Relaxed surfaces of TaCuF6 (R-3)

Miller indices refer to the conventional cell with roughly a = 5.3 Å, c = 14.3 Å. A slab's termination, or an adsorbate's site, needn't be the most stable one. Unless it was free, the lattice is the bulk crystal's, which may come from another functional.

A (01-12) slab (3 Cu, 18 F and 3 Ta atoms), relaxed in r2SCAN:
24
Lattice="5.181 0 0 0 5.6685 0 0 0 26.0728" pbc="T T F"
F 0.523 0.769 7.389
F 4.097 2.53 8.687
F 3.514 5.552 8.749
Ta 5.075 0.936 9.137
Cu 2.509 3.776 9.278
F 1.422 2.014 9.595
F 0.822 4.988 9.627
F 4.488 1.126 10.967
F 3.348 4.022 11.293
F 1.709 0.175 12.48
F 1.069 3.202 12.491
Cu 0 1.4 13.036
Ta 2.59 4.234 13.036
F 3.472 2.624 13.592
F 4.112 5.266 13.582
F 1.833 4.446 14.78
F 0.693 1.674 15.105
F 4.359 3.479 16.445
F 3.759 0.786 16.478
Cu 2.672 4.691 16.795
Ta 0.106 1.864 16.936
F 1.667 2.916 17.324
F 1.084 0.27 17.385
F 4.658 2.03 18.683

A (2-1-16) slab (7 Cu, 42 F and 7 Ta atoms), relaxed in r2SCAN:
56
Lattice="7.6794 0 0 -3.4953 8.265 0 0 0 28.2896" pbc="T T F"
F -0.011 3.757 7.126
F -0.451 6.408 7.548
F 5.494 4.59 8.505
Ta -0.265 4.884 8.588
F 1.65 5.186 8.746
Cu 3.57 4.784 8.879
F 4.144 0.203 9.368
F 3.095 2.721 9.352
F -0.07 3.307 9.731
F -0.558 5.864 10.222
F 1.669 0.752 10.442
Cu -0.349 1.525 10.628
Ta 3.474 1.371 10.663
F 5.229 2.112 10.886
F 4.12 5.334 10.93
F 3.25 7.857 11.125
F 3.771 0.059 12.03
F 2.86 2.579 12.052
F 1.745 5.773 12.073
Cu -0.339 6.282 12.324
Ta 3.519 6.421 12.393
F -2.36 7.018 12.653
F -0.033 1.763 12.802
F -0.982 4.29 12.796
F 3.82 4.994 13.62
F 2.872 7.541 13.798
F 5.21 2.292 13.901
Ta -0.689 2.956 14.145
Cu 3.151 2.956 14.145
F 1.092 3.621 14.388
F -0.066 6.637 14.492
F 2.482 0.919 14.67
F -0.396 1.623 15.494
F -1.345 4.149 15.487
F -2.513 7.16 15.636
Ta -0.713 7.757 15.896
Cu 3.145 7.896 15.965
F 4.557 0.14 16.217
F 3.442 3.334 16.238
F 2.531 5.854 16.26
F -0.443 6.321 17.164
F 2.182 0.579 17.36
F 1.072 3.801 17.403
Ta 2.828 4.542 17.627
Cu -1.029 4.388 17.662
F 4.633 5.161 17.848
F 6.86 0.049 18.068
F 6.372 2.606 18.559
F 3.207 3.192 18.937
F 2.158 5.71 18.921
Cu 2.732 1.128 19.411
F 4.652 0.726 19.543
Ta 6.566 1.029 19.702
F 0.808 1.323 19.784
F 3.258 7.77 20.742
F 6.313 2.155 21.164

A (11-26) slab (7 Cu, 42 F and 7 Ta atoms), relaxed in r2SCAN:
56
Lattice="7.6794 0 0 -3.4953 8.265 0 0 0 29.2331" pbc="T T F"
F 1.537 4.423 7.333
F 1.134 2.165 8.842
Ta 1.409 3.981 9.136
F -0.506 4.305 9.075
F 3.333 3.691 9.216
F -1.806 7.364 9.298
Cu 5.263 3.964 9.407
F 1.733 5.849 9.595
F 4.892 5.492 10.92
F 3.758 7.934 10.922
F 5.907 2.567 10.981
F 1.27 3.702 11.044
Cu 1.721 7.204 11.104
Ta -2.129 7.285 11.135
F 2.001 0.803 11.444
F -0.344 6.623 11.4
F 4.98 0.531 12.417
F 3.806 2.973 12.601
Cu 1.704 2.459 12.769
F 2.445 5.961 12.757
Ta 5.585 2.313 12.858
F -2.406 7.066 13.04
F -0.296 1.691 13.08
F -1.487 4.087 13.214
F 1.446 3.964 14.258
F 0.291 6.408 14.339
F 2.39 1.219 14.527
Cu -1.773 5.745 14.617
Ta 2.066 5.745 14.617
F 5.238 2.007 14.706
F 3.842 5.083 14.894
F 2.686 7.527 14.975
F -2.06 7.403 16.019
F 0.244 1.535 16.153
F -1.141 4.425 16.193
Ta 2.043 0.913 16.375
Cu 5.924 0.767 16.464
F 1.688 5.53 16.477
F 3.822 0.252 16.632
F 2.647 2.695 16.816
F 5.627 2.423 17.789
F 4.477 4.868 17.833
Ta -1.418 4.206 18.098
Cu 2.412 4.287 18.129
F 2.863 7.789 18.189
F 1.72 0.659 18.252
F 0.374 3.557 18.311
F -0.759 5.999 18.313
F 2.399 5.642 19.638
Cu -1.13 7.527 19.826
F -1.741 4.127 19.935
F 0.799 7.8 20.017
Ta 2.723 7.51 20.097
F 4.638 7.186 20.158
F 6.494 1.061 20.391
F 2.596 7.068 21.9

A (0001) slab (6 Cu, 36 F and 6 Ta atoms), relaxed in r2SCAN:
48
Lattice="5.181 0 0 0 8.9737 0 0 0 29.345" pbc="T T F"
F 3.436 0.648 8.464
Cu 5.047 8.663 8.53
F 1.02 1.623 8.749
F 3.826 6.048 8.76
F 1.034 7.214 8.76
F 3.322 3.236 8.869
F 0.898 4.514 8.924
Ta 2.588 1.813 9.812
Ta 0.108 5.88 9.912
F 2.042 0.208 10.747
F 4.186 1.689 10.882
F 1.663 6.074 11.047
F 4.523 7.332 10.964
F 1.741 2.907 11.108
F 4.485 4.642 11.106
Cu 2.674 7.553 12.152
Cu 5.137 2.972 12.348
F 3.292 5.863 13.549
F 3.671 8.85 13.489
F 0.707 1.421 13.593
F 3.406 3.158 13.552
F 1.013 4.414 13.588
F 0.945 7.719 13.582
Ta 0 0 14.672
Ta 2.59 4.487 14.672
F 4.236 1.255 15.763
F 1.889 3.111 15.796
F 4.168 4.56 15.757
F 1.775 5.816 15.793
F 4.474 7.552 15.752
F 1.51 0.124 15.856
Cu 0.044 6.002 16.997
Cu 2.507 1.421 17.193
F 0.696 4.332 18.239
F 3.44 6.067 18.237
F 3.518 2.9 18.298
F 0.658 1.641 18.381
F 0.995 7.285 18.463
F 3.139 8.766 18.598
Ta 5.073 3.094 19.433
Ta 2.593 7.16 19.532
F 4.283 4.46 20.421
F 1.859 5.738 20.476
F 4.146 1.759 20.585
F 1.355 2.926 20.585
F 4.161 7.351 20.596
Cu 0.134 0.311 20.815
F 1.745 8.325 20.881

A (10-11) slab (6 Cu, 36 F and 6 Ta atoms), relaxed in r2SCAN with the first 18 atoms held:
48
Lattice="5.181 0 0 0 10.0838 0 0 0 27.7547" pbc="T T F"
Cu 0 3.186 11.735
Cu 2.59 8.228 11.735
F 1.727 2.01 12.306
F 4.317 7.052 12.306
F 0.693 4.894 12.873
F 3.283 9.936 12.873
F 4.147 2.366 13.453
F 1.557 7.408 13.453
Ta 2.59 1.331 13.877
Ta 0 6.373 13.877
F 1.034 0.296 14.302
F 3.624 5.338 14.302
F 1.898 2.81 14.881
F 4.488 7.852 14.881
F 3.454 0.652 15.448
F 0.864 5.694 15.448
Cu 2.59 4.517 16.02
Cu 0 9.559 16.02
F 4.36 0.662 8.036
F 1.706 5.566 7.963
F 0.978 8.874 8.492
F 3.24 3.355 8.562
Cu 0.2 7.184 8.608
F 4.193 5.778 8.951
F 1.538 1.254 9.366
Ta 2.577 4.818 9.486
Ta 0.046 0.16 9.596
F 0.961 3.968 10.004
F 3.789 8.994 10.004
F 2.036 6.458 10.395
F 4.402 1.468 10.695
F 3.432 4.304 11.121
F 0.935 9.377 11.094
F 1.749 8.442 16.634
F 4.246 3.369 16.66
F 0.779 1.194 17.06
F 3.145 6.288 17.36
F 1.392 3.751 17.751
F 4.22 8.778 17.751
Ta 5.134 2.502 18.159
Ta 2.604 7.927 18.269
F 3.643 1.408 18.389
F 0.988 6.967 18.804
Cu 4.981 5.562 19.147
F 1.941 9.391 19.193
F 4.203 3.872 19.263
F 0.821 2 19.719
F 3.475 7.179 19.792
